Relaxed structures: amorphous Ge30In18Te52

A learned potential made each cell by melting and quenching, and DFT then relaxed it at 0 K.

A cell of the glass, with its volume free (Ge30In18Te52), relaxed in r2SCAN+rVV10:
100
Lattice="14.7437 0 0 0 14.7437 0 0 0 14.7437" pbc="T T T"
In 6.064 1.244 0.439
Ge 14.398 6.037 0.458
Te 0.787 11.588 0.495
Ge 2.57 3.545 1.028
Ge 9.989 0.427 1.227
Te 11.368 12.757 1.205
In 1.361 8.922 1.366
Ge 5.456 8.788 1.803
Te 6.724 11.302 1.905
Te 4.215 14.227 1.865
Te 13.436 7.978 1.972
Te 0.106 4.024 2.077
In 6.581 5.286 2.095
In 8.932 9.574 2.236
Te 7.239 2.586 2.603
Te 10.905 4.754 2.565
Te 3.782 5.619 2.612
Ge 2.638 1.49 2.666
Te 0.303 0.172 2.817
In 12.156 1.99 2.876
Ge 1.654 12.378 3.211
Te 3.266 9.59 3.255
Te 8.095 7.248 3.705
Ge 13.079 5.927 3.889
In 11.919 12.922 4.042
Te 14.208 11.012 4.241
Te 9.56 0.075 4.503
Te 10.155 10.625 4.613
Ge 8.148 12.468 4.968
Ge 6.04 0.621 5.132
Te 3.508 1.765 5.206
Ge 10.353 4.434 5.235
In 4.126 4.565 5.212
Te 11.23 7.023 5.643
Ge 7.274 9.111 5.594
Ge 0.195 0.576 5.723
Te 7.01 4.518 5.729
Te 5.064 11.422 5.725
Te 12.709 3.094 5.83
Ge 0.589 7.292 5.765
Te 2.122 13.405 6.111
Te 5.133 7.567 6.348
Ge 0.51 11.44 6.652
In 10.898 1.15 6.847
Te 12.845 13.814 6.929
Ge 6.732 2.221 6.97
Ge 1.584 9.251 7.034
Te 2.182 5.567 7.147
Ge 5.676 13.636 7.096
Ge 13.243 7.516 7.339
Ge 3.986 9.686 7.365
Te 12.29 9.958 7.589
Te 8.24 12.917 7.723
Te 8.75 8.456 8.019
In 6.975 6.176 8.24
Te 1.163 1.631 8.282
Ge 8.825 2.083 8.301
Ge 0.312 4.167 8.619
Te 5.032 3.243 8.69
Ge 14.163 11.375 8.971
Te 9.245 4.533 9.124
In 7.407 10.621 9.297
Te 4.683 13.37 9.491
Te 1.001 9.203 9.637
In 13.788 0.061 9.657
Te 12.332 6.581 9.691
In 3.537 1.099 9.807
Te 4.766 9.797 9.85
Te 12.37 2.553 10.112
Ge 11.226 9.079 10.238
Te 11.385 13.19 10.371
Te 7.97 0.981 10.573
Te 5.586 6.121 10.843
Te 1.664 4.702 11.003
Te 0.961 13.344 11.148
In 7.251 3.762 11.31
In 10.588 0.833 11.642
Ge 14.254 7.392 11.594
Te 8.603 11.071 11.932
Ge 2.833 2.441 12.008
Ge 9.135 8.45 12.077
In 14.043 3.507 12.23
In 2.301 10.589 12.279
In 13.268 12.451 12.483
Te 12.788 9.555 12.579
Ge 6.82 7.546 12.663
Te 4.275 13.157 12.816
Te 4.994 3.225 13.398
Te 12.574 5.623 13.382
Te 8.967 4.163 13.533
Te 0.947 1.76 13.717
Te 4.95 9.107 13.71
In 6.496 11.713 13.815
Te 11.772 1.485 14.102
Te 1.815 7.01 14.088
Te 8.056 14.35 14.071
Ge 7.671 6.163 14.539
Ge 2.372 13.782 14.562
Te 9.743 7.954 14.737
Ge 13.394 14.052 14.695

A cell of the glass, with its volume free (Ge30In18Te52), relaxed in r2SCAN+rVV10:
100
Lattice="14.7361 0 0 0 14.7361 0 0 0 14.7361" pbc="T T T"
In 5.927 7.933 0.015
Ge 6.537 3.145 0.126
In 13.025 7.972 0.124
Te 12.009 2.28 0.211
Te 10.068 9.575 0.261
Te 7.887 5.953 0.371
Te 1.86 1.393 0.513
Te 6.259 10.831 0.556
In 14.692 11.332 0.793
In 13.672 4.295 1.325
Ge 3.311 4.6 1.509
Ge 8.138 13.673 1.759
Te 11.458 5.956 1.877
Te 2.377 12.75 1.912
Te 4.187 7.152 2.173
Ge 1.832 8.502 2.243
Te 8.808 1.486 2.441
Ge 10.943 10.49 2.59
Ge 4.016 0.199 2.716
Te 5.525 3.404 2.691
Te 13.523 9.838 2.826
Ge 11.545 1.81 2.947
Ge 6.866 5.806 2.983
Ge 10.214 12.832 3.107
Te 12.57 14.035 3.089
Ge 3.118 10.52 3.183
Ge 5.584 10.951 3.189
Te 14.248 3.237 3.894
Ge 2.179 3.446 3.882
Te 5.997 13.446 3.943
Te 9.812 8.847 4.445
In 11.792 5.449 4.569
Te 8.822 5.265 4.908
Te 2.533 0.944 5.029
In 7.022 9.517 4.988
In 8.454 2.489 5.118
Ge 1.718 7.392 5.059
Te 2.165 11.447 5.412
Te 5.288 7.406 5.677
Te 9.685 12.803 5.727
Te 13.796 7.222 5.797
Te 2.515 4.95 6.148
Ge 12.285 13.695 6.069
Te 12.78 10.867 6.185
Te 10.761 1.473 6.445
Te 5.921 2.933 6.358
Ge 12.078 3.745 6.713
Ge 4.67 0.52 6.801
Ge 1.996 9.293 6.897
Ge 10.28 10.15 6.911
In 14.6 4.736 7.203
Te 6.723 11.01 7.449
Te 14.652 1.405 7.499
Ge 14.57 10.057 7.919
In 1.731 13.86 8.048
Ge 4.065 12.257 8.121
In 6.042 6.976 8.323
Te 11.232 7.514 8.477
Te 7.662 0.251 8.732
Ge 12.139 12.948 8.772
Te 8.31 5.333 8.93
Te 3.465 1.463 9.08
Ge 6.365 3.326 9.105
Ge 13.564 8.297 9.325
Te 3.059 10 9.265
Te 11.544 3.927 9.359
In 8.206 12.327 9.509
Te 4.243 5.057 9.587
Te 14.543 12.088 9.625
Ge 13.399 1.973 9.716
Te 0.535 6.276 9.711
In 5.952 9.143 10.022
In 9.653 1.82 10.156
Te 10.626 11.205 10.342
Ge 4.707 13.163 10.426
Ge 5.649 0.765 10.636
Te 11.92 0.09 10.806
In 10.965 7.649 11.333
Te 6.449 11.514 11.608
Te 0.37 2.431 11.684
Ge 5.568 5.625 11.822
Ge 8.157 5.646 11.762
Te 13.34 9.13 11.807
Te 8.371 8.445 11.942
In 14.202 5.183 12.174
Te 2.724 13.183 12.248
Te 4.387 7.918 12.392
Ge 7.502 0.104 12.604
Te 8.511 2.626 12.59
Te 11.489 5.333 12.826
Ge 3.578 1.071 13.096
In 10.826 11.734 13.294
Te 13.627 12.75 13.383
Te 4.297 4.059 13.56
In 14.175 0.799 13.982
Te 9.737 14.156 14.109
Te 1.677 9.413 14.308
In 3.621 11.517 14.331
Te 0.825 5.743 14.605
Te 5.732 0.33 14.681

A cell of the glass, with its volume free (Ge30In18Te52), relaxed in r2SCAN+rVV10:
100
Lattice="14.7172 0 0 0 14.7172 0 0 0 14.7172" pbc="T T T"
Te 13.201 11.79 0.381
Ge 4.079 12.122 0.609
Ge 6.727 3.909 0.769
Ge 7.553 10.665 0.848
Te 9.816 9.174 0.939
Te 4.083 3.957 1.011
Ge 14.316 2.651 1.109
Te 11.883 3.651 1.294
Ge 1.006 6.781 1.506
Ge 0.326 13.093 1.607
Ge 3.183 10.033 1.655
Te 7.511 6.201 1.847
Te 8.827 12.952 1.79
Te 13.161 7.672 1.906
Te 7.57 1.942 2.193
In 11.515 12.562 2.438
In 4.561 1.461 2.451
Ge 14.491 0.582 2.568
Te 5.242 13.387 2.671
Te 0.846 4.347 2.765
Ge 12.756 5.318 3.329
Te 1.308 11.286 3.262
In 9.906 5.275 3.371
Te 6.826 10.198 3.476
Te 3.522 7.119 3.668
Te 12.275 0.155 3.953
Te 1.872 0.968 4.036
In 3.17 13.037 4.618
Te 11.604 10.925 4.726
Te 4.985 2.955 4.95
Te 9.626 7.746 4.985
In 8.844 11.432 5.093
In 5.418 8.325 5.284
In 2.984 5.003 5.414
Te 9.295 3.274 5.455
Te 7.778 14.028 5.603
Te 13.193 3.043 5.651
Te 14.466 7.114 5.864
Ge 0.439 4.625 6.37
Te 4.149 10.667 6.397
Ge 7.093 4.646 6.52
In 12.764 13.099 6.477
In 11.783 6.872 6.678
Ge 7.688 8.053 6.764
Ge 11.237 4.251 6.986
Te 0.29 11.275 7.04
Ge 4.11 2.057 7.322
Te 3.728 14.129 7.258
In 6.178 12.403 7.351
Te 8.41 10.402 7.736
Te 0.06 0.356 7.754
Te 4.178 5.639 7.936
Ge 8.823 0.113 8.187
Te 6.644 2.587 8.278
Ge 3.103 8.124 8.283
Te 8.519 6.218 8.545
Te 10.793 12.937 8.529
Te 11.69 8.889 8.717
Ge 1.348 12.996 9.012
Te 0.195 4.371 9.053
In 11.237 3.108 9.385
In 2.792 3.342 9.437
In 14.315 9.746 9.427
Ge 13.67 1.949 9.551
Te 5.425 8.58 9.682
Te 6.991 13.501 9.895
Ge 6.635 6.321 10.503
Te 1.438 7.839 10.496
Te 2.958 0.683 10.736
Te 9.543 1.443 10.882
Ge 10.782 7.523 10.906
Te 14.021 12.204 10.936
Ge 11.686 14.292 10.95
In 6.098 3.641 10.969
Ge 5.634 0.846 11.134
Te 8.694 9.388 11.374
Te 3.868 11.788 11.354
Te 12.23 4.521 11.682
Te 3.595 4.734 11.833
Ge 13.941 2.499 12.028
In 3.63 9.011 12.057
Te 9.938 12.836 12.401
Te 12.789 8.569 12.533
Ge 7.577 7.364 12.678
In 1.405 11.862 12.745
Te 7.939 3.841 13.179
In 10.709 10.295 13.204
Ge 10.562 2.296 13.397
Ge 3.313 2.498 13.382
Ge 5.801 11.933 13.425
Te 12.852 0.612 13.457
Te 5.998 14.68 13.631
Ge 0.884 3.218 13.75
Te 0.452 5.8 13.705
Te 5.436 8.108 14.026
Te 1.525 9.499 14.302
Ge 12.369 6.24 14.371
In 8.876 0.361 14.466
Ge 9.318 6.711 14.499
Te 2.166 13.922 14.617

A cell of the glass, with its volume free (Ge30In18Te52), relaxed in r2SCAN+rVV10:
100
Lattice="14.7359 0 0 0 14.7359 0 0 0 14.7359" pbc="T T T"
Ge 1.828 9.579 0.021
Ge 3.932 3.25 0.054
Ge 10.486 1.119 0.255
Te 11.088 8.805 0.399
Te 9.796 4.598 0.611
Ge 4.002 6.938 0.564
Ge 14.208 3.126 1.102
In 13.717 14.071 1.239
In 8.88 10.469 1.265
Te 6.362 9.156 1.447
In 7.526 6.378 1.503
Te 7.147 13.53 2.027
In 6.017 2.34 2.057
Te 13.116 5.45 2.226
Ge 9.393 0.216 2.288
Te 2.441 8.519 2.4
Te 14.221 11.58 2.427
Te 3.695 12.174 2.472
In 1.181 5.965 2.6
Te 12.681 1.493 2.695
Te 5.223 5.157 2.922
Te 1.534 3.118 2.998
Ge 2.419 14.517 2.992
Te 8.618 2.544 3.212
In 12.893 8.685 3.283
Te 10.224 11.044 3.701
Te 9.415 6.963 3.833
Te 4.461 1.145 4.324
Ge 9.987 13.618 4.273
Ge 6.353 14.049 4.512
In 13.824 3.923 4.68
Ge 8.003 9.165 4.674
Ge 14.051 12.167 5.032
In 2.794 11.22 5.346
Te 5.769 11.655 5.416
Te 0.813 6.316 5.53
Te 1.362 13.872 5.507
Ge 4.905 5.366 5.566
Te 12.199 14.156 5.573
Te 5.616 7.933 5.9
Te 8.365 14.57 6.086
Te 11.285 3.592 6.19
In 9.161 5.438 6.237
Ge 2.573 4.371 6.308
Te 12.126 8.692 6.403
Te 6.85 3.699 6.459
Ge 1.184 9.118 6.462
Ge 9.578 9.227 6.751
Te 0.132 2.396 6.912
In 13.906 10.698 7.622
Ge 11.848 12.624 7.859
In 6.455 12.114 8.187
Te 3.481 2.002 8.25
Te 9.453 11.41 8.258
Ge 2.781 5.76 8.421
Ge 12.85 3.479 8.458
Te 9.205 7.184 8.504
In 6.363 7.586 8.597
Te 3.344 12.4 8.591
Te 13.626 6.142 8.726
Te 2.45 8.408 8.711
In 0.463 14.706 8.726
Ge 5.971 2.985 9.049
Te 11.774 0.207 9.154
Te 6.878 14.583 9.498
Ge 4.273 14.659 9.564
Te 4.953 5.519 9.927
Ge 0.981 5.34 10.046
Te 6.393 9.97 10.139
Ge 11.099 4.208 10.338
Te 8.446 4.048 10.447
Te 12.22 10.443 10.84
Ge 3.674 10.733 10.804
Te 0.448 3.102 11.243
Te 12.225 6.404 11.694
Te 0.876 11.827 11.75
In 12.799 0.066 11.794
Ge 0.815 14.528 11.834
Ge 3.402 14.631 11.864
In 1.533 6.998 12.016
Te 4.589 2.19 12.418
In 10.071 9.769 12.43
Te 11.515 2.584 12.456
Te 8.237 7.592 12.531
Te 4.751 12.385 12.849
Te 3.696 8.576 13.044
In 8.169 3.553 13.188
Ge 13.562 4.271 13.156
Ge 13.456 10.938 13.165
Te 8.161 0.771 13.446
Ge 6.486 9.856 13.443
Te 8.476 11.832 13.552
Ge 10.413 6.601 13.718
Te 14.439 8.374 13.74
Te 5.851 5.09 13.928
Te 11.624 13.493 14.119
Te 1.968 5.24 14.391
In 2.41 12.204 14.542
Te 1.354 0.185 14.598
Ge 5.761 0.466 14.701

A cell of the glass, with its volume free (Ge30In18Te52), relaxed in r2SCAN+rVV10:
100
Lattice="14.6843 0 0 0 14.6843 0 0 0 14.6843" pbc="T T T"
Te 10.335 3.673 0.244
Te 8.464 8.744 0.336
Te 1.62 3.175 0.392
Te 13.302 10.439 0.366
In 9.746 0.891 0.524
Te 1.518 7.878 0.469
In 3.694 12.073 0.49
In 10.316 10.88 1.06
Ge 8.084 4.856 1.166
Ge 12.911 3.18 1.265
Te 4.858 5.643 1.317
Te 11.838 6.489 1.444
In 14.374 13.862 1.51
Te 5.33 9.508 1.72
Ge 4.614 2.883 2.003
Te 8.37 12.817 1.971
Ge 9.22 7.004 2.284
Te 1.347 11.687 2.536
Te 4.773 13.966 2.538
In 12.885 8.854 2.678
Te 7.385 2.923 2.974
Te 12.094 12.861 3.045
Ge 10.589 0.428 3.158
Te 0.373 5.118 3.336
In 6.232 11.62 3.342
Te 0.943 0.988 3.377
Te 3.353 9.107 3.63
Ge 4.092 6.623 3.683
Te 12.344 2.289 3.84
Ge 2.514 13.667 3.845
Te 10.49 9.735 3.917
Te 6.564 6.857 4.743
Te 10.643 5.358 4.864
Te 3.528 3.198 5.044
Ge 2.333 5.542 5.016
Te 14.37 8.728 5.054
In 6.201 4.069 5.331
In 13.384 5.997 5.443
In 13.622 14.493 5.436
Te 9.36 0.176 5.505
Ge 9.35 7.747 5.453
Te 7.259 10.657 5.784
Ge 13.764 11.407 5.932
Te 5.349 0.11 6.281
Ge 2.991 13.557 6.301
In 9.978 2.862 6.434
Ge 5.534 8.639 6.716
Ge 2.946 11.063 6.77
Ge 1.882 6.98 7.106
Te 11.259 11.319 7.085
Te 1.37 0.643 7.393
In 6.52 12.658 7.678
Te 7.498 3.641 7.843
Te 0.055 5.003 7.798
Ge 9.711 8.131 7.984
In 11.248 14.089 8.019
In 3.92 2.415 8.114
Te 0.618 11.061 8.108
Te 4.159 6.17 8.315
Te 11.863 2.186 8.429
Te 10.706 5.734 8.613
Te 7.23 8.19 8.817
Te 4.398 11.358 9.069
Ge 10.688 9.928 9.429
Te 8.615 13.474 9.397
In 7.405 1.358 9.625
In 0.948 13.635 9.706
Ge 2.67 4.489 9.822
In 13.26 6.391 9.873
Ge 3.02 8.514 10.252
Te 4.828 0.399 10.364
Te 12.925 9.126 10.454
Te 12.871 13.485 10.511
Te 0.557 2.088 10.97
In 10.06 4.613 11.122
Ge 6.442 10.5 11.217
Te 1.406 6.535 11.304
Ge 3.02 12.716 11.273
Ge 12.641 1.342 11.527
Ge 9.144 10.244 11.523
Te 1.429 10.469 11.698
Te 4.646 4.409 11.804
Te 8.876 2.178 11.907
Te 8.111 6.377 12.025
Te 12.646 4.878 12.293
Te 4.906 8.432 12.338
Ge 4.336 1.889 12.447
Ge 9.868 8.16 12.837
Te 10.244 12.134 13.036
Ge 1.975 1.568 13.093
Te 5.812 12.405 13.103
Ge 14.332 8.593 13.278
Ge 7.169 3.948 13.512
Ge 12.165 7.236 13.554
Ge 2.989 9.771 13.773
Te 1.592 13.762 13.75
In 2.657 5.532 13.852
Ge 8.127 13.598 14.032
Te 12.703 0.807 14.436
Te 5.94 1.562 14.486

A cell of the glass, with its volume free (Ge30In18Te52), relaxed in r2SCAN+rVV10:
100
Lattice="14.7133 0 0 0 14.7133 0 0 0 14.7133" pbc="T T T"
Ge 11.6 13.685 0.014
Te 9.788 1.088 0.333
In 5.921 6.911 0.295
Te 13.521 0.882 0.373
Te 12.682 4.457 0.375
Te 11.177 8.773 0.427
Te 3.519 5.424 0.543
Te 4.602 13.513 0.485
In 13.53 7.104 0.63
Te 2.293 2.072 1.26
Ge 9.992 6.2 1.293
Te 6.231 2.472 1.623
Ge 2.298 14.201 1.599
In 4.353 11.045 1.799
Ge 8.341 12.302 2.084
Ge 8.105 9.532 2.402
In 7.783 0.23 2.456
Ge 3.038 7.458 2.468
Ge 14.218 11.186 2.549
In 8.836 3.661 2.579
Te 7.547 6.732 2.555
Te 10.893 13.034 2.649
In 11.633 10.273 2.83
Ge 12.959 4.435 2.981
Te 0.326 7.296 3.044
Te 1.983 10.663 3.357
Ge 4.167 2.533 3.45
Ge 0.655 4.686 3.743
Te 11.212 6.345 3.744
Te 14.138 13.564 3.81
Te 5.858 9.99 3.912
Te 11.666 2.363 4.002
Ge 2.122 13.527 4.065
Te 3.93 5.549 4.247
Te 9.594 9.554 4.708
Te 5.056 0.199 4.813
Ge 7.741 11.842 4.849
Te 1.295 1.584 4.957
Te 8.923 0.346 5.125
Te 7.424 4.09 5.343
In 10.308 4.295 5.886
Te 14.466 5.167 6.225
Te 13.882 10.225 6.154
In 13.571 2.477 6.285
Ge 6.913 1.527 6.457
Ge 14.312 12.858 6.512
Te 3.333 8.569 6.567
In 3.044 0.588 6.867
Ge 3.484 5.815 6.901
Te 10.736 12.483 7.106
Ge 6.11 5.561 7.248
Te 7.296 7.965 7.205
Te 2.186 12.597 7.169
Te 6.167 11.806 7.364
Te 10.907 6.585 7.565
Te 10.984 2.1 7.841
Ge 11.885 10.166 8.123
Ge 5.311 9.388 8.188
In 1.182 9.686 8.188
Te 4.232 2.474 8.506
In 12.63 14.032 8.665
Te 14.648 1.521 8.872
In 1.658 4.262 8.936
In 8.525 12.259 8.957
Te 7.533 4.284 9.079
Te 7.847 0.345 9.314
Ge 12.521 5.541 9.385
Te 14.615 7.221 9.561
Ge 12.57 2.985 9.795
In 8.894 7.054 9.826
Te 13.616 11.425 9.916
Ge 5.146 0.509 10.244
Te 3.772 6.501 10.485
Te 9.432 10.122 10.567
Ge 4.878 9.251 10.738
Te 2.36 10.105 10.755
In 5.899 4.848 11.273
Te 5.624 12.28 11.449
Te 9.54 3.11 11.547
Te 11.559 14.377 11.464
Ge 13.179 8.321 11.584
Ge 9.034 0.518 11.69
Te 11.624 6.187 11.822
Ge 11.872 10.656 11.917
Te 0.847 3.663 12.1
Te 1.778 14.174 12.101
Ge 12.097 2.296 12.314
Te 5.576 2.217 12.413
Ge 6.865 10.204 12.725
In 2.14 6.032 12.806
Te 7.547 6.621 12.759
Ge 3.404 12.046 12.939
In 2.8 1.965 13.155
Te 0.51 8.276 13.392
Ge 7.736 14.443 13.757
In 8.51 4.064 14.228
Te 8.738 11.924 14.152
Te 4.633 9.345 14.3
Ge 0.631 13.861 14.534
Te 14.092 11.567 14.624
